Relaxed surfaces of Ni4B3 (Pnma)

Miller indices refer to the conventional cell with roughly a = 11.9 Å, b = 3.0 Å, c = 6.5 Å. A slab's termination, or an adsorbate's site, needn't be the most stable one. Unless it was free, the lattice is the bulk crystal's, which may come from another functional.

A (013) slab with C added as an adsorbate (60 B, 1 C and 80 Ni atoms), relaxed in RPBE with the first 84 atoms held:
141
Lattice="11.2207 0 0 0 12.0517 0 0 0 22.0653" pbc="T T F"
Ni 5.757 1.889 5.977
Ni 9.655 2.374 6.002
Ni 4.045 3.652 6.002
Ni 0.146 4.136 5.977
B 5.96 6.494 5.964
Ni 4.038 7.561 5.985
Ni 9.648 10.517 5.985
B 0.349 11.584 5.964
B 7.718 2.8 6.061
B 2.107 3.226 6.061
B 0.455 6.235 6.147
B 6.065 11.842 6.147
Ni 8.038 6.627 6.213
Ni 2.428 11.45 6.213
B 4.399 0.256 6.28
B 10.106 0.45 6.297
Ni 7.914 0.646 6.255
Ni 2.304 5.38 6.255
B 4.496 5.576 6.297
B 10.009 5.77 6.28
Ni 6.394 8.432 6.414
Ni 0.783 9.645 6.414
Ni 0.784 1.539 6.605
Ni 6.395 4.487 6.605
Ni 10.294 7.773 6.722
B 8.381 8.706 6.652
B 2.77 9.372 6.652
Ni 4.684 10.304 6.722
Ni 3.293 1.725 7.329
Ni 8.904 4.3 7.329
Ni 1.516 7.486 7.475
Ni 7.127 10.592 7.475
B 5.201 2.998 7.61
B 10.811 3.028 7.61
B 3.428 6.495 7.583
B 9.038 11.582 7.583
B 9.196 6.324 7.849
B 3.585 11.753 7.849
Ni 7.249 2.429 7.932
Ni 1.639 3.596 7.932
B 1.84 0.334 8.02
B 7.45 5.692 8.02
Ni 5.502 6.657 8.017
Ni 11.112 11.421 8.017
Ni 5.521 0.615 8.088
Ni 11.131 5.411 8.088
Ni 3.817 8.494 8.233
Ni 9.428 9.583 8.233
B 7.653 0.445 8.321
B 2.043 5.581 8.321
B 5.817 8.984 8.276
B 0.207 9.093 8.276
Ni 9.589 1.438 8.434
Ni 3.979 4.588 8.434
Ni 7.77 7.762 8.564
Ni 2.159 10.316 8.564
Ni 0.812 1.755 9.282
Ni 6.422 4.271 9.282
Ni 10.251 7.466 9.32
Ni 4.64 10.611 9.32
B 0.983 6.523 9.438
B 6.593 11.554 9.438
B 2.83 2.97 9.452
B 8.441 3.056 9.452
Ni 4.789 2.438 9.585
Ni 10.399 3.588 9.585
B 6.743 6.299 9.65
B 1.132 11.779 9.65
Ni 3.071 0.64 9.768
Ni 8.682 5.386 9.768
Ni 3.075 6.666 9.798
Ni 8.686 11.412 9.798
B 10.625 0.273 9.916
B 5.014 5.753 9.916
Ni 1.358 8.464 9.981
Ni 6.968 9.613 9.981
B 5.164 0.498 10.128
B 10.774 5.528 10.128
B 3.316 8.996 10.114
B 8.927 9.082 10.114
Ni 7.117 1.44 10.245
Ni 1.506 4.585 10.245
Ni 5.335 7.78 10.284
Ni 10.945 10.297 10.284
Ni 9.59 1.729 10.996
Ni 4.009 4.28 11.022
Ni 7.804 7.468 11.098
Ni 2.162 10.623 11.133
B 9.705 6.483 11.229
Ni 2.336 2.463 11.332
B 0.333 2.937 11.276
B 5.929 3.062 11.327
Ni 7.919 3.563 11.344
B 4.109 11.638 11.257
B 4.29 6.365 11.535
Ni 0.611 6.643 11.481
Ni 6.225 11.438 11.475
B 9.909 11.692 11.533
Ni 0.64 0.634 11.554
Ni 6.255 5.462 11.594
Ni 10.114 8.456 11.635
Ni 4.49 9.638 11.624
B 8.176 0.263 11.718
B 2.542 5.743 11.687
B 6.531 9.022 11.941
B 2.719 0.476 11.988
Ni 10.292 4.578 12.035
B 8.328 5.528 11.975
B 0.936 9.027 11.955
Ni 4.629 1.523 12.164
Ni 2.804 7.773 12.191
Ni 8.44 10.281 12.259
Ni 7.088 1.684 12.818
Ni 1.472 4.268 12.837
B 9.012 2.54 12.893
B 3.411 3.334 12.899
Ni 5.263 7.642 12.958
Ni 10.968 10.504 12.957
Ni 10.981 2.395 13.154
Ni 5.471 3.675 13.232
Ni 3.637 5.413 13.334
B 1.729 6.281 13.281
Ni 9.464 6.647 13.294
Ni 3.847 11.413 13.319
B 1.655 11.596 13.261
B 7.362 11.756 13.289
B 5.698 0.189 13.43
Ni 9.353 0.547 13.353
B 0.079 5.801 13.417
B 7.288 6.286 13.431
Ni 7.665 8.288 13.53
B 9.599 8.807 13.49
B 4.038 9.286 13.516
B 0.202 0.457 13.612
Ni 2.123 1.53 13.591
Ni 0.373 7.914 13.596
Ni 2.098 9.679 13.566
Ni 6.007 10.147 13.584
Ni 8.352 4.283 13.664
B 5.574 5.805 13.745
C 6.708 4.925 14.162

A (013) slab with C added as an adsorbate (60 B, 1 C and 80 Ni atoms), relaxed in RPBE with the first 84 atoms held:
141
Lattice="11.2207 0 0 0 12.0517 0 0 0 22.0653" pbc="T T F"
Ni 5.757 1.889 5.977
Ni 9.655 2.374 6.002
Ni 4.045 3.652 6.002
Ni 0.146 4.136 5.977
B 5.96 6.494 5.964
Ni 4.038 7.561 5.985
Ni 9.648 10.517 5.985
B 0.349 11.584 5.964
B 7.718 2.8 6.061
B 2.107 3.226 6.061
B 0.455 6.235 6.147
B 6.065 11.842 6.147
Ni 8.038 6.627 6.213
Ni 2.428 11.45 6.213
B 4.399 0.256 6.28
B 10.106 0.45 6.297
Ni 7.914 0.646 6.255
Ni 2.304 5.38 6.255
B 4.496 5.576 6.297
B 10.009 5.77 6.28
Ni 6.394 8.432 6.414
Ni 0.783 9.645 6.414
Ni 0.784 1.539 6.605
Ni 6.395 4.487 6.605
Ni 10.294 7.773 6.722
B 8.381 8.706 6.652
B 2.77 9.372 6.652
Ni 4.684 10.304 6.722
Ni 3.293 1.725 7.329
Ni 8.904 4.3 7.329
Ni 1.516 7.486 7.475
Ni 7.127 10.592 7.475
B 5.201 2.998 7.61
B 10.811 3.028 7.61
B 3.428 6.495 7.583
B 9.038 11.582 7.583
B 9.196 6.324 7.849
B 3.585 11.753 7.849
Ni 7.249 2.429 7.932
Ni 1.639 3.596 7.932
B 1.84 0.334 8.02
B 7.45 5.692 8.02
Ni 5.502 6.657 8.017
Ni 11.112 11.421 8.017
Ni 5.521 0.615 8.088
Ni 11.131 5.411 8.088
Ni 3.817 8.494 8.233
Ni 9.428 9.583 8.233
B 7.653 0.445 8.321
B 2.043 5.581 8.321
B 5.817 8.984 8.276
B 0.207 9.093 8.276
Ni 9.589 1.438 8.434
Ni 3.979 4.588 8.434
Ni 7.77 7.762 8.564
Ni 2.159 10.316 8.564
Ni 0.812 1.755 9.282
Ni 6.422 4.271 9.282
Ni 10.251 7.466 9.32
Ni 4.64 10.611 9.32
B 0.983 6.523 9.438
B 6.593 11.554 9.438
B 2.83 2.97 9.452
B 8.441 3.056 9.452
Ni 4.789 2.438 9.585
Ni 10.399 3.588 9.585
B 6.743 6.299 9.65
B 1.132 11.779 9.65
Ni 3.071 0.64 9.768
Ni 8.682 5.386 9.768
Ni 3.075 6.666 9.798
Ni 8.686 11.412 9.798
B 10.625 0.273 9.916
B 5.014 5.753 9.916
Ni 1.358 8.464 9.981
Ni 6.968 9.613 9.981
B 5.164 0.498 10.128
B 10.774 5.528 10.128
B 3.316 8.996 10.114
B 8.927 9.082 10.114
Ni 7.117 1.44 10.245
Ni 1.506 4.585 10.245
Ni 5.335 7.78 10.284
Ni 10.945 10.297 10.284
Ni 9.604 1.764 11.008
Ni 3.991 4.292 10.996
Ni 7.777 7.442 11.126
Ni 2.158 10.611 11.154
B 4.102 11.591 11.236
Ni 2.353 2.465 11.321
B 0.346 2.939 11.274
B 5.932 3.072 11.288
Ni 7.933 3.549 11.318
B 9.708 6.461 11.287
Ni 0.662 0.671 11.534
Ni 6.251 5.378 11.547
B 4.312 6.355 11.544
Ni 0.614 6.672 11.488
Ni 6.236 11.439 11.476
B 9.902 11.778 11.496
Ni 4.511 9.612 11.632
B 8.165 0.349 11.719
B 2.565 5.729 11.701
Ni 10.055 8.462 11.727
B 6.563 9.031 11.938
B 2.733 0.473 11.977
Ni 10.255 4.531 12.049
B 8.328 5.521 11.991
B 0.898 8.965 11.983
Ni 4.638 1.436 12.091
Ni 2.867 7.744 12.243
Ni 8.456 10.386 12.259
Ni 1.493 4.244 12.825
Ni 7.071 1.763 12.868
B 8.99 2.69 12.926
B 3.382 3.322 12.919
Ni 11.04 10.699 12.853
Ni 5.399 7.561 12.95
Ni 10.988 2.43 13.171
Ni 5.343 3.591 13.158
Ni 3.72 5.412 13.346
B 1.761 6.249 13.267
B 7.221 6.384 13.261
Ni 3.844 11.368 13.312
B 1.697 11.621 13.283
B 7.347 11.829 13.275
B 5.685 0.191 13.428
Ni 9.356 0.608 13.353
B 0.122 5.682 13.401
Ni 9.45 6.401 13.498
Ni 7.815 8.284 13.534
B 4.033 9.235 13.495
B 0.274 0.546 13.632
Ni 2.166 1.558 13.584
Ni 7.693 4.391 13.575
B 5.773 5.513 13.618
B 9.737 9.452 13.597
Ni 2.062 9.646 13.561
Ni 6.033 10.137 13.573
Ni 0.315 7.782 13.692
C 9.638 8.094 14.182

A (013) slab with C added as an adsorbate (60 B, 1 C and 80 Ni atoms), relaxed in RPBE with the first 84 atoms held:
141
Lattice="11.2207 0 0 0 12.0517 0 0 0 22.0653" pbc="T T F"
Ni 5.757 1.889 5.977
Ni 9.655 2.374 6.002
Ni 4.045 3.652 6.002
Ni 0.146 4.136 5.977
B 5.96 6.494 5.964
Ni 4.038 7.561 5.985
Ni 9.648 10.517 5.985
B 0.349 11.584 5.964
B 7.718 2.8 6.061
B 2.107 3.226 6.061
B 0.455 6.235 6.147
B 6.065 11.842 6.147
Ni 8.038 6.627 6.213
Ni 2.428 11.45 6.213
B 4.399 0.256 6.28
B 10.106 0.45 6.297
Ni 7.914 0.646 6.255
Ni 2.304 5.38 6.255
B 4.496 5.576 6.297
B 10.009 5.77 6.28
Ni 6.394 8.432 6.414
Ni 0.783 9.645 6.414
Ni 0.784 1.539 6.605
Ni 6.395 4.487 6.605
Ni 10.294 7.773 6.722
B 8.381 8.706 6.652
B 2.77 9.372 6.652
Ni 4.684 10.304 6.722
Ni 3.293 1.725 7.329
Ni 8.904 4.3 7.329
Ni 1.516 7.486 7.475
Ni 7.127 10.592 7.475
B 5.201 2.998 7.61
B 10.811 3.028 7.61
B 3.428 6.495 7.583
B 9.038 11.582 7.583
B 9.196 6.324 7.849
B 3.585 11.753 7.849
Ni 7.249 2.429 7.932
Ni 1.639 3.596 7.932
B 1.84 0.334 8.02
B 7.45 5.692 8.02
Ni 5.502 6.657 8.017
Ni 11.112 11.421 8.017
Ni 5.521 0.615 8.088
Ni 11.131 5.411 8.088
Ni 3.817 8.494 8.233
Ni 9.428 9.583 8.233
B 7.653 0.445 8.321
B 2.043 5.581 8.321
B 5.817 8.984 8.276
B 0.207 9.093 8.276
Ni 9.589 1.438 8.434
Ni 3.979 4.588 8.434
Ni 7.77 7.762 8.564
Ni 2.159 10.316 8.564
Ni 0.812 1.755 9.282
Ni 6.422 4.271 9.282
Ni 10.251 7.466 9.32
Ni 4.64 10.611 9.32
B 0.983 6.523 9.438
B 6.593 11.554 9.438
B 2.83 2.97 9.452
B 8.441 3.056 9.452
Ni 4.789 2.438 9.585
Ni 10.399 3.588 9.585
B 6.743 6.299 9.65
B 1.132 11.779 9.65
Ni 3.071 0.64 9.768
Ni 8.682 5.386 9.768
Ni 3.075 6.666 9.798
Ni 8.686 11.412 9.798
B 10.625 0.273 9.916
B 5.014 5.753 9.916
Ni 1.358 8.464 9.981
Ni 6.968 9.613 9.981
B 5.164 0.498 10.128
B 10.774 5.528 10.128
B 3.316 8.996 10.114
B 8.927 9.082 10.114
Ni 7.117 1.44 10.245
Ni 1.506 4.585 10.245
Ni 5.335 7.78 10.284
Ni 10.945 10.297 10.284
Ni 9.602 1.756 11.027
Ni 3.99 4.286 11.005
Ni 7.794 7.442 11.109
Ni 2.158 10.615 11.147
B 4.11 11.592 11.233
Ni 2.352 2.465 11.33
B 0.347 2.952 11.286
B 5.941 3.061 11.277
B 9.712 6.493 11.271
Ni 7.929 3.536 11.354
Ni 6.257 5.382 11.549
B 4.305 6.349 11.54
Ni 0.597 6.656 11.48
Ni 6.241 11.442 11.503
B 9.934 11.773 11.49
Ni 0.665 0.647 11.551
Ni 4.495 9.612 11.639
B 8.165 0.318 11.718
B 2.562 5.728 11.716
Ni 10.075 8.494 11.832
B 6.482 8.997 11.883
Ni 8.459 10.331 11.944
B 2.75 0.478 11.978
B 8.334 5.532 11.977
B 0.915 8.989 11.972
Ni 4.681 1.431 12.093
Ni 10.251 4.534 12.072
Ni 2.855 7.739 12.234
Ni 1.477 4.267 12.837
Ni 7.148 1.657 12.896
B 9.008 2.67 12.927
B 3.401 3.328 12.92
Ni 11.058 10.599 12.898
Ni 5.374 7.529 12.954
Ni 5.392 3.59 13.146
Ni 10.994 2.404 13.166
Ni 3.74 5.401 13.347
B 1.749 6.259 13.285
B 7.266 6.48 13.281
Ni 9.443 6.581 13.323
Ni 3.873 11.398 13.306
B 1.725 11.619 13.296
B 5.745 0.165 13.426
Ni 9.416 0.523 13.365
B 0.079 5.765 13.42
Ni 7.746 8.435 13.447
B 4.053 9.226 13.509
B 0.296 0.51 13.64
Ni 2.178 1.559 13.587
Ni 7.738 4.491 13.597
B 5.829 5.521 13.609
Ni 0.49 7.834 13.633
B 9.451 9.54 13.632
Ni 2.125 9.675 13.563
Ni 5.975 10.095 13.634
B 7.427 11.692 13.597
C 8.239 10.437 13.984

A (013) slab (60 B and 80 Ni atoms), relaxed in RPBE with the first 84 atoms held:
140
Lattice="11.2207 0 0 0 12.0517 0 0 0 22.0653" pbc="T T F"
Ni 5.757 1.889 5.977
Ni 9.655 2.374 6.002
Ni 4.045 3.652 6.002
Ni 0.146 4.136 5.977
B 5.96 6.494 5.964
Ni 4.038 7.561 5.985
Ni 9.648 10.517 5.985
B 0.349 11.584 5.964
B 7.718 2.8 6.061
B 2.107 3.226 6.061
B 0.455 6.235 6.147
B 6.065 11.842 6.147
Ni 8.038 6.627 6.213
Ni 2.428 11.45 6.213
B 4.399 0.256 6.28
B 10.106 0.45 6.297
Ni 7.914 0.646 6.255
Ni 2.304 5.38 6.255
B 4.496 5.576 6.297
B 10.009 5.77 6.28
Ni 6.394 8.432 6.414
Ni 0.783 9.645 6.414
Ni 0.784 1.539 6.605
Ni 6.395 4.487 6.605
Ni 10.294 7.773 6.722
B 8.381 8.706 6.652
B 2.77 9.372 6.652
Ni 4.684 10.304 6.722
Ni 3.293 1.725 7.329
Ni 8.904 4.3 7.329
Ni 1.516 7.486 7.475
Ni 7.127 10.592 7.475
B 5.201 2.998 7.61
B 10.811 3.028 7.61
B 3.428 6.495 7.583
B 9.038 11.582 7.583
B 9.196 6.324 7.849
B 3.585 11.753 7.849
Ni 7.249 2.429 7.932
Ni 1.639 3.596 7.932
B 1.84 0.334 8.02
B 7.45 5.692 8.02
Ni 5.502 6.657 8.017
Ni 11.112 11.421 8.017
Ni 5.521 0.615 8.088
Ni 11.131 5.411 8.088
Ni 3.817 8.494 8.233
Ni 9.428 9.583 8.233
B 7.653 0.445 8.321
B 2.043 5.581 8.321
B 5.817 8.984 8.276
B 0.207 9.093 8.276
Ni 9.589 1.438 8.434
Ni 3.979 4.588 8.434
Ni 7.77 7.762 8.564
Ni 2.159 10.316 8.564
Ni 0.812 1.755 9.282
Ni 6.422 4.271 9.282
Ni 10.251 7.466 9.32
Ni 4.64 10.611 9.32
B 0.983 6.523 9.438
B 6.593 11.554 9.438
B 2.83 2.97 9.452
B 8.441 3.056 9.452
Ni 4.789 2.438 9.585
Ni 10.399 3.588 9.585
B 6.743 6.299 9.65
B 1.132 11.779 9.65
Ni 3.071 0.64 9.768
Ni 8.682 5.386 9.768
Ni 3.075 6.666 9.798
Ni 8.686 11.412 9.798
B 10.625 0.273 9.916
B 5.014 5.753 9.916
Ni 1.358 8.464 9.981
Ni 6.968 9.613 9.981
B 5.164 0.498 10.128
B 10.774 5.528 10.128
B 3.316 8.996 10.114
B 8.927 9.082 10.114
Ni 7.117 1.44 10.245
Ni 1.506 4.585 10.245
Ni 5.335 7.78 10.284
Ni 10.945 10.297 10.284
Ni 9.599 1.737 11.004
Ni 3.986 4.29 11.001
Ni 7.78 7.464 11.133
Ni 2.168 10.613 11.132
B 9.714 6.47 11.245
B 4.104 11.607 11.245
Ni 2.329 2.468 11.334
B 0.329 2.957 11.29
B 5.941 3.067 11.294
Ni 7.941 3.557 11.334
Ni 6.254 5.395 11.548
B 4.308 6.357 11.545
Ni 0.626 6.641 11.478
Ni 6.235 11.435 11.477
B 9.917 11.719 11.544
Ni 0.644 0.63 11.55
Ni 10.119 8.455 11.634
Ni 4.507 9.621 11.634
B 8.172 0.297 11.719
B 2.563 5.728 11.718
B 2.719 0.468 11.983
B 8.33 5.555 11.983
B 0.948 9.023 11.955
B 6.559 9.053 11.957
Ni 4.629 1.459 12.091
Ni 10.244 4.568 12.091
Ni 2.854 7.749 12.238
Ni 8.466 10.326 12.235
Ni 7.071 1.745 12.845
Ni 1.467 4.28 12.845
B 8.988 2.674 12.911
B 3.38 3.341 12.918
Ni 5.363 7.567 12.959
Ni 10.975 10.512 12.96
Ni 10.975 2.407 13.154
Ni 5.365 3.615 13.156
B 1.75 6.281 13.288
B 7.259 6.48 13.273
Ni 9.454 6.67 13.313
Ni 3.844 11.405 13.312
B 1.653 11.6 13.272
B 7.359 11.795 13.286
B 5.693 0.209 13.419
Ni 9.332 0.599 13.352
Ni 3.723 5.423 13.353
B 0.083 5.818 13.417
B 9.652 8.825 13.504
B 4.042 9.249 13.505
B 0.19 0.468 13.604
Ni 2.115 1.534 13.583
Ni 7.723 4.494 13.581
B 5.8 5.556 13.604
Ni 0.389 7.916 13.589
Ni 7.717 8.401 13.567
Ni 2.105 9.676 13.565
Ni 6 10.163 13.59
